Relaxed structures: amorphous Bi39Ta37Zr24 oxide

A learned potential made each cell by melting and quenching, and DFT then relaxed it at 0 K.

A cell of the glass, with its volume free (Bi13O68Ta13Zr8), relaxed in r2SCAN+rVV10:
102
Lattice="11.4851 0 0 0 11.4851 0 0 0 11.4851" pbc="T T T"
O 6.351 7.363 0.019
O 1.515 6.284 0.089
Bi 11.178 5.226 0.233
O 1.255 0.603 0.523
O 6.077 1.048 0.741
O 1.31 8.997 0.742
Bi 7.825 2.305 0.794
O 4.95 4.996 1.045
O 4.055 11.23 0.966
Bi 5.414 8.998 1.061
O 8.821 6.931 1.272
O 3.698 7.719 1.326
Zr 6.751 5.808 1.41
O 0.86 3.704 1.491
O 3.446 2.54 1.578
Ta 1.831 7.445 1.639
Ta 4.531 1.16 2.223
O 10.787 10.446 2.233
Bi 1.399 10.712 2.195
O 11.415 6.215 2.308
O 8.525 1.279 2.725
O 6.466 7.545 2.654
O 2.451 5.722 2.788
O 5.928 2.326 2.998
O 7.672 5.138 3.016
Bi 4.135 4.423 3.276
Bi 9.384 6.401 3.342
O 1.41 8.306 3.321
Zr 0.789 4.502 3.382
O 5.686 11.347 3.422
Zr 10.104 0.085 3.648
O 3.313 0.834 3.733
O 0.534 0.922 3.749
O 10.125 4.307 3.683
Ta 7.093 1.081 4.073
O 4.413 9.142 4.103
O 2.401 3.446 4.218
Ta 5.676 7.795 4.315
O 8.094 10.941 4.49
O 4.612 6.341 4.701
O 1.046 5.776 5.141
Zr 4.282 10.998 5.148
O 9.907 1.554 5.177
Zr 1.783 1.693 5.158
O 7.736 2.777 5.181
Bi 2.234 7.709 5.159
O 10.515 10.528 5.412
O 0.213 3.409 5.451
Ta 9.634 3.541 5.452
O 2.246 10.075 5.51
O 4.956 3.886 5.618
O 6.937 7.9 5.635
O 5.909 1.054 5.668
O 9.435 5.226 6.179
Bi 8.513 9.646 6.339
O 3.277 0.82 6.351
Ta 6.081 2.84 6.537
O 0.521 8.153 6.463
O 0.638 0.617 6.628
O 5.164 9.988 6.617
Ta 1.459 4.67 6.693
Ta 0.742 10.003 6.788
Ta 10.194 0.743 6.951
O 2.158 2.942 7.087
O 2.996 5.666 7.141
O 8.365 0.154 7.176
Bi 5.096 6.012 7.239
O 9.821 2.678 7.346
O 7.094 4.211 7.473
O 10.474 10.209 7.787
O 5.01 2.447 8
O 0.344 5.209 8.042
Bi 10.077 6.473 8.028
Zr 3.212 1.547 8.296
O 4.57 7.853 8.316
O 7.167 9.446 8.387
Ta 5.298 9.552 8.446
O 1.637 10.142 8.412
O 4.226 11.24 8.808
O 10.534 0.923 8.914
O 9.389 4.716 9.043
O 7.787 6.718 9.133
Ta 7.373 4.769 9.343
O 5.439 5.138 9.317
O 1.593 1.352 9.547
Zr 9.857 2.721 9.537
Bi 8.501 10.92 9.697
O 6.629 0.396 9.773
O 7.775 2.995 9.951
Bi 0.541 11.08 10.107
O 10.161 7.144 10.262
O 3.889 1.716 10.43
O 2.722 4.043 10.434
O 5.067 9.708 10.496
O 11.426 3.226 10.6
Ta 4.991 0.252 10.677
Bi 3.815 5.763 10.793
Ta 8.4 7.431 10.926
O 9.202 1.224 11.118
O 8.228 9.264 11.119
O 7.751 5.212 11.247
Zr 1.897 2.547 11.425

A cell of the glass, with its volume free (Bi14O67Ta12Zr8), relaxed in r2SCAN+rVV10:
101
Lattice="11.3286 0 0 0 11.3286 0 0 0 11.3286" pbc="T T T"
O 1.969 9.723 0.485
Bi 0.482 0.824 0.612
O 4.779 2.652 0.559
O 8.028 10.694 0.602
O 7.055 7.38 0.695
Zr 6.475 9.34 0.656
O 9.153 5.568 0.75
O 2.925 0.777 0.969
O 5.195 11.002 1.001
O 6.621 4.634 1.075
O 10.105 2.199 1.202
Bi 4.407 6.503 1.241
O 2.316 6.755 1.606
Zr 10.327 4.156 1.731
O 7.319 1.728 1.828
O 4.589 8.752 1.94
Zr 3.145 10.378 2.122
Zr 5.936 3.176 2.294
Bi 2.6 2.923 2.541
O 4.189 4.447 2.483
O 11.075 6.711 2.581
O 7.183 9.255 2.642
Bi 8.795 7.131 2.851
O 0.536 3.949 3.01
Bi 8.248 0.045 3.138
O 1.657 0.612 3.103
O 1.762 9.148 3.075
O 5.207 6.581 3.211
Ta 1.451 7.321 3.175
O 9.238 4.878 3.344
O 4.638 1.875 3.398
O 4.037 10.543 3.94
Bi 5.575 8.591 3.958
O 9.552 8.741 4.191
O 6.372 3.995 4.269
O 2.598 6.321 4.303
O 6.569 11.215 4.443
O 8.44 1.982 4.475
O 2.807 3.578 4.535
Zr 4.233 5.16 4.533
O 10.619 11.048 4.491
O 7.509 7.077 4.657
Ta 0.994 0.509 4.833
Bi 11.014 4.994 4.838
Ta 4.895 0.636 4.916
O 0.477 7.595 5.095
Ta 10.893 9.215 5.409
O 0.386 2.242 5.474
O 2.832 1.154 5.581
Ta 7.519 3.085 5.591
O 1.318 10.196 5.744
O 5.125 6.498 5.768
O 6.006 2.002 5.997
O 9.465 3.961 6.253
Ta 6.914 6.51 6.306
Zr 2.395 3.062 6.511
O 3.961 4.387 6.579
O 1.12 4.707 6.562
O 4.84 11.024 6.631
O 7.019 4.673 6.998
Zr 10.431 2.251 7.164
O 8.72 6.598 7.153
O 10.253 9.133 7.168
O 10.82 0.332 7.285
O 8.25 2.095 7.354
O 6.352 7.98 7.443
Bi 3.015 0.042 7.73
Bi 1.799 6.434 7.787
Bi 6.847 0.513 7.941
O 3.673 2.202 8.023
O 0.98 2.479 8.051
Zr 8.911 4.894 8.323
O 4.015 6.4 8.409
O 3.623 9.012 8.377
Bi 4.609 4.241 8.588
Bi 8.422 8.437 8.632
O 8.622 10.827 8.733
Ta 10.62 10.548 8.85
O 11.223 5.661 8.901
O 10.187 3.337 8.959
Ta 5.107 7.893 9.021
O 2.344 4.602 9.06
O 1.181 10.223 9.1
Ta 0.711 3.726 9.62
O 7.683 4.229 9.769
O 6.061 6.357 9.839
O 8.868 6.501 9.765
O 10.254 8.893 9.817
O 1.62 7.554 9.863
O 6.496 9.103 9.867
O 3.588 11.137 9.89
O 6.157 1.105 9.975
Ta 2.53 9.182 10.124
O 10.496 0.495 10.256
O 1.311 2.358 10.764
Bi 10.956 6.825 10.771
O 4.208 8.32 10.754
Ta 7.471 5.678 11.08
Ta 4.531 0.937 11.153
Bi 8.263 1.327 11.155
O 0.18 4.619 11.325

A cell of the glass, with its volume free (Bi13O68Ta13Zr8), relaxed in r2SCAN+rVV10:
102
Lattice="11.4889 0 0 0 11.4889 0 0 0 11.4889" pbc="T T T"
O 10.727 7.805 0.049
O 0.712 5.084 0.069
O 3.788 6.093 0.346
Ta 9.33 9.271 0.27
O 5.396 9.436 0.313
O 8.448 10.959 0.319
Bi 6.434 7.595 0.385
O 5.597 0.652 0.838
O 0.159 0.929 0.823
Bi 1.059 10.461 0.913
O 3.463 3.093 1.021
O 9.667 2.421 1.121
O 9.612 5.434 1.236
O 6.95 3.194 1.484
Bi 4.847 4.588 1.613
O 3.16 11.416 1.718
O 8.415 8.458 1.829
Ta 4.96 10.561 1.755
O 10.515 9.815 1.925
Zr 8.463 4.143 2.327
O 1.177 3.055 2.354
Ta 11.012 1.983 2.467
Bi 1.552 5.325 2.623
O 7.301 5.773 2.718
O 4.168 9.1 2.828
Bi 2.795 1.652 3.115
O 6.223 10.474 3.181
O 0.862 0.703 3.347
O 10.195 3.527 3.324
Ta 9.654 8.767 3.336
O 3.516 4.952 3.368
O 9.94 0.906 3.609
O 10.992 7.531 3.689
O 1.861 6.973 4.222
O 7.981 4.061 4.467
O 0.624 4.713 4.498
O 5.641 7.356 4.496
Ta 5.247 9.284 4.475
Zr 7.524 6.237 4.642
O 8.33 8.078 4.556
O 9.829 10.125 4.636
O 5.57 2.705 4.926
O 4.189 11.007 4.859
O 9.691 5.822 5.041
Ta 11.012 0.197 5.077
O 0.912 10.415 5.202
Ta 0.192 6.449 5.25
Zr 10.037 3.796 5.381
Bi 3.628 6.493 5.36
O 2.66 1.285 5.499
O 11.359 2.062 5.677
O 3.708 8.696 5.71
O 8.715 2.239 5.913
Zr 4.777 1.13 6.04
Ta 7.001 3.179 6.042
O 6.389 9.775 5.968
O 6.639 5.226 6.231
Zr 2.586 10.496 6.245
O 10.95 7.635 6.628
O 11.37 4.889 6.746
O 1.682 6.705 6.715
O 6.609 1.263 6.756
Bi 9.212 9.112 6.782
O 10.278 11.276 6.871
Bi 1.647 2.452 7.049
O 4.012 2.687 7.242
O 8.981 4.23 7.418
O 7.452 7.65 7.483
O 1.439 0.417 7.609
O 4.107 11.253 7.567
O 1.785 9.383 7.832
Bi 8.548 1.042 7.981
O 6.436 3.432 7.972
Bi 6.202 9.286 8.021
Ta 0.85 7.733 8.124
O 7.978 10.415 8.32
O 4.736 5.307 8.428
Bi 6.992 5.598 8.388
Ta 10.531 4.655 8.466
O 10.875 8.994 8.627
Zr 0.235 10.837 8.889
Ta 4.625 3.245 8.985
O 0.078 3.28 9.047
O 11.417 6.3 9.163
O 10.487 0.867 9.323
O 2.408 7.31 9.385
O 5.492 1.542 9.549
O 3.047 1.953 9.559
Bi 3.844 11.477 9.722
O 3.012 4.363 9.77
O 9.376 5.136 10.005
Ta 3.781 6.201 9.956
O 5.454 7.208 9.954
O 8.193 1.815 10.318
O 1.727 10.963 10.319
O 5.602 3.883 10.636
O 8.046 8.31 10.702
O 10.77 10.38 10.905
Bi 1.772 3.084 11.071
Zr 9.764 0.859 11.199
Ta 10.601 5.969 11.246
Zr 6.505 2.108 11.293

A cell of the glass, with its volume free (Bi12O64Ta12Zr8), relaxed in r2SCAN+rVV10:
96
Lattice="10.9867 0 0 0 10.9867 0 0 0 10.9867" pbc="T T T"
O 5.125 4.275 0.179
O 0.93 7.415 0.304
Ta 8.647 1.786 0.562
O 3.582 2.372 0.735
O 6.574 2.066 0.843
Ta 3.366 0.145 0.912
Bi 6.244 6.379 0.858
O 2.138 4.469 1.041
O 9.263 8.187 0.992
O 2.906 9.326 1.029
O 4.041 6.523 1.217
Bi 10.092 4.757 1.485
O 10.035 2.442 1.811
Ta 3.893 4.314 1.774
O 8.221 5.705 1.98
O 1.999 0.888 2.132
O 4.67 0.174 2.248
Bi 0.246 10.56 2.169
O 8.327 0.805 2.397
O 5.75 4.998 2.425
Bi 2.38 7.492 2.43
O 6.897 7.764 2.692
Zr 6.364 1.107 2.809
Ta 8.893 7.625 2.784
O 10.57 6.612 3.001
O 4.056 2.969 3.142
O 3.045 5.386 3.34
O 9.522 9.247 3.486
O 7.171 2.778 3.585
O 9.44 4.169 3.637
O 1.405 9.467 3.641
O 10.878 0.83 3.822
Bi 2 2.522 3.777
Zr 7.233 4.829 3.837
Zr 9.268 2.136 3.91
O 3.888 7.822 4.124
O 6.447 10.637 4.252
O 8.402 6.582 4.557
Bi 5.996 7.92 4.771
O 5.566 5.725 4.865
Bi 3.087 10.004 5.034
O 2.651 1.161 5.191
Ta 3.497 5.725 5.186
Bi 10.378 5.663 5.157
Bi 10.407 10.015 5.362
O 8.646 0.885 5.455
O 2.813 4.052 5.647
O 1.866 6.694 5.584
O 10.64 2.784 5.695
O 7.665 4.015 5.729
O 10.572 7.775 6.042
Ta 7.065 10.844 6.067
O 8.332 9.307 6.165
O 6.118 1.608 6.283
O 1.563 9.566 6.492
O 5.463 9.822 6.596
O 4.218 6.772 6.75
O 5.201 4.139 7.039
Bi 3.52 2.276 7.106
Ta 6.893 3.133 7.162
O 6.912 7.16 7.183
O 9.361 5.689 7.293
Ta 1.364 7.598 7.327
Ta 10.555 2.22 7.441
Zr 8.875 7.67 7.379
O 10.423 0.247 7.737
Ta 5.62 5.922 7.751
O 1.442 1.759 7.854
O 8.677 2.635 7.905
O 3.475 0.129 7.984
O 7.292 10.888 8.098
O 2.104 6.243 8.312
O 7.146 4.716 8.479
O 10.795 7.616 8.452
O 10.917 3.697 8.604
Zr 1.461 10.709 8.629
O 2.176 8.807 8.682
Zr 5.255 10.399 8.658
O 6.059 2.211 8.851
Zr 9.128 4.589 9.033
O 8.634 8.591 9.186
O 3.551 3.019 9.259
Zr 8.969 10.635 9.324
O 5.032 6.188 9.442
O 4.891 8.814 9.601
O 10.858 9.77 9.97
Bi 3.243 7.383 10.059
O 9.918 1.385 10.179
O 9.628 6.071 10.279
O 2 0.565 10.399
Bi 1.762 2.862 10.4
Ta 10.386 7.902 10.415
O 4.731 0.501 10.473
Ta 5.182 2.479 10.464
O 7.918 0.068 10.901
O 8.611 3.631 10.885

A cell of the glass, with its volume free (Bi14O67Ta12Zr8), relaxed in r2SCAN+rVV10:
101
Lattice="11.3519 0 0 0 11.3519 0 0 0 11.3519" pbc="T T T"
O 5.612 4.518 0.445
O 5.206 6.995 0.398
O 8.136 8.283 0.441
Zr 1.343 7.895 0.541
O 10.645 7.937 0.641
O 9.926 10.799 0.691
O 3.115 4.283 0.809
Zr 8.319 0.734 0.856
Ta 11.289 4.291 0.957
O 1.013 5.934 1.178
O 7.873 5.577 1.302
O 1.126 2.722 1.351
O 9.71 3.229 1.353
O 7.208 2.354 1.633
Bi 4.781 3.011 1.717
O 1.108 9.669 1.736
O 7.29 10.482 1.743
Bi 0.494 0.438 1.838
O 4.547 9.952 1.762
Ta 6.041 6.244 1.916
Bi 9.404 9.089 1.99
Ta 8.121 3.945 2.246
O 2.6 7.698 2.19
O 4.379 5.739 2.734
O 6.57 7.776 2.817
Zr 2.241 5.829 2.945
O 0.233 4.522 2.958
Zr 2.819 9.661 2.955
O 9.18 0.442 3.118
O 6.478 4.498 3.131
Ta 5.941 10.319 3.109
O 2.181 0.193 3.341
O 9.591 6.907 3.343
O 5.508 0.658 3.596
O 9.123 4.101 3.843
O 2.876 4.013 3.959
O 4.649 9.278 4.21
Ta 10.438 5.567 4.311
Bi 1.125 2.774 4.388
O 0.831 6.449 4.446
O 7.214 10.087 4.63
O 2.202 9.055 4.823
O 3.224 6.567 4.859
Ta 9.159 11.284 4.895
Bi 4.71 4.922 5.001
Bi 7.97 7.977 4.984
O 9.624 9.437 5.027
O 10.819 0.639 5.471
O 0.166 4.258 5.623
Ta 3.814 8.362 5.745
O 7.853 1.057 5.775
O 9.406 6.039 5.882
Bi 1.525 11.114 6.001
Bi 5.695 0.671 6.091
O 5.733 2.822 6.094
O 2.179 1.947 6.158
Bi 7.787 3.488 6.197
O 5.525 7.394 6.168
Zr 1.684 5.961 6.399
O 3.408 4.683 6.675
O 3.877 9.915 6.841
O 0.157 7.16 7.099
O 2.85 7.471 7.237
O 8.13 7.856 7.261
O 7.007 5.019 7.533
Ta 9.805 6.877 7.711
Zr 2.9 3.071 7.783
O 1.319 4.579 7.922
O 8.366 2.648 8.08
Zr 6.333 7.018 8.055
O 1.419 10.547 8.078
O 6.416 0.3 8.195
O 4.12 1.487 8.301
O 9.344 11.197 8.258
Bi 11.054 3.4 8.531
O 9.802 5.246 8.573
Bi 3.075 9.123 8.866
Ta 8.12 0.947 8.986
O 1.517 2.064 8.974
O 5.463 8.403 9.121
O 10.1 7.938 9.349
O 5.353 5.579 9.359
O 3.348 3.916 9.67
Bi 7.257 4.359 9.656
O 7.76 6.714 9.662
Ta 5.149 0.944 9.751
O 6.397 2.39 9.835
Bi 0.063 10.797 9.758
O 4.382 10.596 10.187
O 1.265 9.116 10.31
O 9.129 1.546 10.519
O 0.502 3.804 10.527
O 7.024 0.062 10.632
O 2.795 6.829 10.634
Ta 4.012 5.403 10.749
Ta 9.249 7.071 10.81
Zr 2.163 2.509 10.907
O 1.363 0.583 11.209
Bi 5.895 9.2 11.155
O 4.157 1.769 11.298
O 10.036 5.437 11.313

A cell of the glass, with its volume free (Bi13O68Ta13Zr8), relaxed in r2SCAN+rVV10:
102
Lattice="11.2983 0 0 0 11.2983 0 0 0 11.2983" pbc="T T T"
O 9.829 7.516 0.156
Bi 5.18 9.199 0.251
O 6.251 11.041 0.32
O 5.418 3.459 0.423
O 1.259 0.063 0.541
O 3.948 0.993 0.513
O 7.475 8.617 0.491
O 8.465 4.805 0.944
Ta 7.775 6.677 0.933
O 7.231 1.991 1.214
Ta 9.983 3.477 1.372
O 0.564 6.88 1.385
Bi 8.05 0.025 1.678
O 10.211 1.401 1.653
O 3.287 4.137 1.712
Bi 2.634 6.292 1.732
O 6.221 6.374 1.726
O 0.201 4.05 2.138
Bi 10.549 8.434 2.161
Bi 2.875 0.514 2.34
Bi 6.825 3.826 2.489
O 8.789 7.216 2.609
O 4.037 10.077 2.762
O 8.997 3.475 3.011
O 4.403 2.058 3.077
O 6.77 0.058 3.422
O 9.126 10.075 3.543
Ta 3.466 3.715 3.602
O 2.152 5.308 3.735
O 4.848 4.944 3.938
O 1.836 2.681 4.082
O 10.836 7.438 4.102
O 6.736 2.565 4.344
Bi 0.362 4.401 4.483
O 2.02 8.87 4.487
O 7.235 5.795 4.613
Zr 8.847 7.058 4.764
Zr 3.858 9.533 4.771
Ta 7.767 10.389 4.778
Zr 5.355 1.243 4.903
O 4.96 7.77 4.925
O 3.315 0.332 4.989
O 7.636 8.588 5.354
O 5.764 10.506 5.433
O 4.049 2.86 5.537
Ta 5.513 6.034 5.49
Zr 0.589 8.263 5.68
Bi 8.045 3.59 5.834
O 9.526 5.408 5.779
Zr 2.18 1.854 6.019
O 8.198 0.355 6.088
O 0.626 6.008 6.14
O 3.708 5.605 6.177
O 11.029 10.033 6.151
O 6.095 4.276 6.427
O 1.651 3.856 6.559
O 9.851 7.753 6.574
O 0.298 1.367 6.707
O 6.012 1.588 6.978
O 3.806 9.388 7.032
O 5.969 6.681 7.33
O 1.661 7.65 7.305
Bi 5.897 9.054 7.336
Ta 2.311 5.644 7.398
Ta 10.411 6.192 7.518
O 3.177 1.657 7.687
Zr 4.732 3.14 7.653
Ta 11.109 11.149 7.653
O 8.397 2.636 7.899
Ta 7.614 0.827 8.007
O 9.199 5.031 8.281
O 1.327 10.237 8.329
O 9.312 11.118 8.369
O 3.248 4.353 8.636
O 3.608 6.85 8.568
O 6.608 10.691 8.627
O 0.701 5.593 8.742
Zr 2.692 8.736 8.78
O 5.929 4.43 8.965
O 10.36 7.355 9.115
Ta 5.457 6.344 9.297
Bi 0.165 3.337 9.383
O 0.187 0.915 9.453
O 5.738 8.246 9.581
O 4.52 2.259 9.699
Bi 7.964 3.985 9.723
Bi 2.702 0.756 9.834
O 7.06 1.653 9.771
Bi 8.756 8.777 9.962
O 3.743 9.947 10.081
O 1.45 7.981 10.238
O 7.312 6.309 10.276
O 1.857 2.796 10.597
Ta 0.257 6.574 10.669
O 10.014 2.419 10.832
Zr 3.551 4.04 10.814
O 10.676 4.78 10.912
O 4.505 5.899 10.851
O 1.954 5.479 11.143
Ta 5.729 1.653 11.189
O 9.793 10.389 11.163
Ta 10.881 0.607 11.288
